Relaxed structures: Fm-3m Au(100) on Pa-3 MgTe2(100)

13 cells of Au(100) on 2 of MgTe2(100), with [05-1] along [011]; the film is strained by −5.0% and −5.0% in the plane and +7.3% along its normal. The learned potential PET-MAD placed the film on the substrate, for up to three pairs of terminations. DFT then relaxed up to 6 Å on each side of the interface, with the rest of the substrate held and the rest of the film rigid, and the same atoms of each slab alone.

The interface (Au78Mg28Te56), relaxed in r2SCAN+rVV10:
162
Lattice="7.0431 7.0431 0 -7.0431 7.0431 0 0 0 50.4" pbc="T T F"
Te -0.823 2.591 7.193
Te -2.69 6.107 7.196
Te 4.353 6.107 7.196
Te -0.823 9.634 7.193
Mg -3.384 3.488 8.269
Mg -0.136 7.017 8.273
Mg 6.907 7.017 8.273
Mg -3.384 10.531 8.269
Te 0.804 4.244 8.722
Te -4.318 7.76 8.723
Te 2.725 7.76 8.723
Te 0.804 11.287 8.722
Te -0.826 0.832 10.861
Te -2.698 4.352 10.857
Te 4.345 4.352 10.857
Te -0.826 7.875 10.861
Mg 0.043 3.551 11.542
Mg -3.567 7.072 11.543
Mg 3.476 7.072 11.543
Mg 0.043 10.594 11.542
Te 2.724 2.724 12.382
Te -6.246 6.246 12.382
Te 0.797 6.246 12.382
Te 2.724 9.767 12.382
Te -0.798 2.724 14.308
Te -2.724 6.246 14.308
Te 4.319 6.246 14.308
Te -0.797 9.767 14.308
Mg 0 0 15.106
Mg -3.521 3.522 15.106
Mg 3.522 3.522 15.106
Mg 0 7.043 15.106
Te 0.797 4.319 15.903
Te -4.319 7.841 15.903
Te 2.724 7.841 15.903
Te 0.797 11.362 15.903
Te -0.797 0.798 17.83
Te -2.724 4.319 17.83
Te 4.319 4.319 17.83
Te -0.797 7.841 17.83
Mg 0 3.522 18.628
Mg -3.521 7.043 18.628
Mg 3.521 7.043 18.628
Mg 0 10.565 18.628
Te 2.724 2.724 19.425
Te -6.246 6.246 19.425
Te 0.797 6.246 19.425
Te 2.724 9.767 19.425
Te -0.798 2.724 21.351
Te -2.724 6.246 21.351
Te 4.319 6.246 21.351
Te -0.797 9.767 21.351
Mg 0 0 22.149
Mg -3.521 3.522 22.149
Mg 3.522 3.522 22.149
Mg 0 7.043 22.149
Te 0.797 4.319 22.947
Te -4.319 7.841 22.947
Te 2.724 7.841 22.947
Te 0.797 11.362 22.947
Te -0.797 0.798 24.873
Te -2.724 4.319 24.873
Te 4.319 4.319 24.873
Te -0.797 7.841 24.873
Mg 3.479 7.069 25.634
Mg 0.05 10.565 25.639
Mg -0.005 3.529 25.653
Mg -3.53 7.023 25.652
Te -6.27 6.282 26.525
Te 0.757 6.25 26.519
Te -4.303 9.769 26.477
Te 2.751 9.785 26.511
Te 4.408 6.279 28.277
Te -0.799 9.681 28.293
Te -0.91 2.737 28.413
Te -2.726 6.124 28.413
Mg -3.286 10.704 29.169
Mg 6.884 7.178 29.423
Mg -0.246 7.108 29.486
Te 0.948 4.34 29.77
Te 2.589 7.828 29.795
Te -4.293 7.998 29.778
Te 0.799 11.476 29.782
Mg -3.309 3.627 29.893
Au -2.32 5.273 32.016
Au 5.789 6.978 32.006
Au -0.127 8.585 31.991
Au -3.354 10.715 31.961
Au -1.758 2.614 32.082
Au 0.325 5.912 32.113
Au 3.119 6.333 32.07
Au -5.623 7.425 32.144
Au -2.793 7.994 32.106
Au -0.71 11.293 32.061
Au 0.954 3.118 32.186
Au 2.604 9.101 32.281
Au 2.086 11.788 32.251
Au -0.144 1.546 34.327
Au 2.035 4.795 34.314
Au 4.738 5.312 34.255
Au -1.249 6.948 34.303
Au -4.472 9.125 34.323
Au -1.771 9.656 34.273
Au -3.376 3.675 34.43
Au -0.684 4.256 34.373
Au -3.945 6.403 34.368
Au 1.474 7.473 34.378
Au 4.207 7.998 34.402
Au 0.921 10.174 34.38
Au 0.391 12.906 34.363
Au 0.958 3.17 36.549
Au 3.656 3.692 36.541
Au 0.385 5.878 36.547
Au 3.118 6.379 36.548
Au -2.859 8.04 36.517
Au -0.703 11.285 36.511
Au -1.755 2.613 36.564
Au -2.319 5.331 36.561
Au 5.826 6.952 36.553
Au -5.566 7.501 36.559
Au -0.165 8.574 36.56
Au 2.549 9.101 36.579
Au 2.011 11.828 36.577
Au -0.149 1.533 38.775
Au -3.399 3.7 38.775
Au -0.691 4.242 38.775
Au 2.018 4.783 38.775
Au 4.727 5.325 38.775
Au -3.941 6.409 38.775
Au -1.232 6.95 38.775
Au 1.476 7.492 38.775
Au 4.185 8.034 38.775
Au -4.483 9.118 38.775
Au -1.774 9.659 38.775
Au 0.935 10.201 38.775
Au 0.393 12.91 38.775
Au -1.779 2.608 40.994
Au 0.93 3.15 40.994
Au 3.639 3.692 40.994
Au -2.321 5.317 40.994
Au 0.388 5.859 40.994
Au 3.097 6.401 40.994
Au 5.806 6.943 40.994
Au -5.571 7.484 40.994
Au -2.862 8.026 40.994
Au -0.154 8.568 40.994
Au 2.555 9.11 40.994
Au -0.695 11.277 40.994
Au 2.013 11.819 40.994
Au -0.152 1.527 43.226
Au -3.403 3.694 43.226
Au -0.694 4.236 43.226
Au 2.015 4.777 43.226
Au 4.723 5.319 43.226
Au -3.945 6.403 43.226
Au -1.236 6.944 43.226
Au 1.473 7.486 43.226
Au 4.182 8.028 43.226
Au -4.487 9.111 43.226
Au -1.778 9.653 43.226
Au 0.931 10.195 43.226
Au 0.389 12.904 43.226

The strained slab of Fm-3m Au(100) alone (Au78), relaxed in r2SCAN+rVV10:
78
Lattice="7.0431 7.0431 0 -7.0431 7.0431 0 0 0 25.6" pbc="T T F"
Au -1.77 2.623 7.259
Au 0.938 3.166 7.259
Au 3.647 3.708 7.259
Au -2.314 5.332 7.258
Au 0.395 5.874 7.259
Au 3.104 6.416 7.261
Au 5.814 6.957 7.259
Au -5.563 7.5 7.259
Au -2.854 8.041 7.259
Au -0.145 8.583 7.259
Au 2.564 9.126 7.259
Au -0.688 11.292 7.259
Au 2.021 11.835 7.259
Au -0.147 1.54 9.478
Au -3.398 3.707 9.478
Au -0.69 4.248 9.478
Au 2.019 4.79 9.478
Au 4.728 5.332 9.478
Au -3.94 6.416 9.478
Au -1.231 6.957 9.477
Au 1.478 7.5 9.477
Au 4.187 8.041 9.479
Au -4.482 9.125 9.478
Au -1.773 9.666 9.478
Au 0.936 10.208 9.478
Au 0.394 12.917 9.478
Au -1.774 2.624 11.678
Au 0.935 3.166 11.678
Au 3.644 3.708 11.678
Au -2.316 5.333 11.678
Au 0.393 5.875 11.677
Au 3.101 6.417 11.678
Au 5.81 6.958 11.679
Au -5.567 7.501 11.678
Au -2.858 8.042 11.678
Au -0.148 8.584 11.678
Au 2.56 9.126 11.678
Au -0.69 11.292 11.678
Au 2.018 11.835 11.678
Au -0.149 1.541 13.901
Au -3.4 3.708 13.901
Au -0.691 4.25 13.901
Au 2.018 4.791 13.901
Au 4.727 5.333 13.901
Au -3.942 6.417 13.901
Au -1.233 6.958 13.901
Au 1.476 7.5 13.901
Au 4.185 8.042 13.901
Au -4.484 9.126 13.901
Au -1.775 9.667 13.901
Au 0.934 10.209 13.901
Au 0.392 12.918 13.901
Au -1.779 2.616 16.12
Au 0.929 3.158 16.12
Au 3.638 3.7 16.12
Au -2.321 5.325 16.12
Au 0.388 5.867 16.12
Au 3.096 6.409 16.12
Au 5.805 6.951 16.12
Au -5.572 7.492 16.12
Au -2.863 8.034 16.12
Au -0.154 8.576 16.12
Au 2.555 9.118 16.12
Au -0.696 11.285 16.12
Au 2.013 11.827 16.12
Au -0.153 1.534 18.352
Au -3.404 3.702 18.352
Au -0.695 4.243 18.352
Au 2.014 4.785 18.352
Au 4.723 5.327 18.352
Au -3.946 6.41 18.352
Au -1.237 6.952 18.352
Au 1.472 7.494 18.352
Au 4.181 8.036 18.352
Au -4.487 9.119 18.352
Au -1.778 9.661 18.352
Au 0.931 10.203 18.352
Au 0.389 12.912 18.352
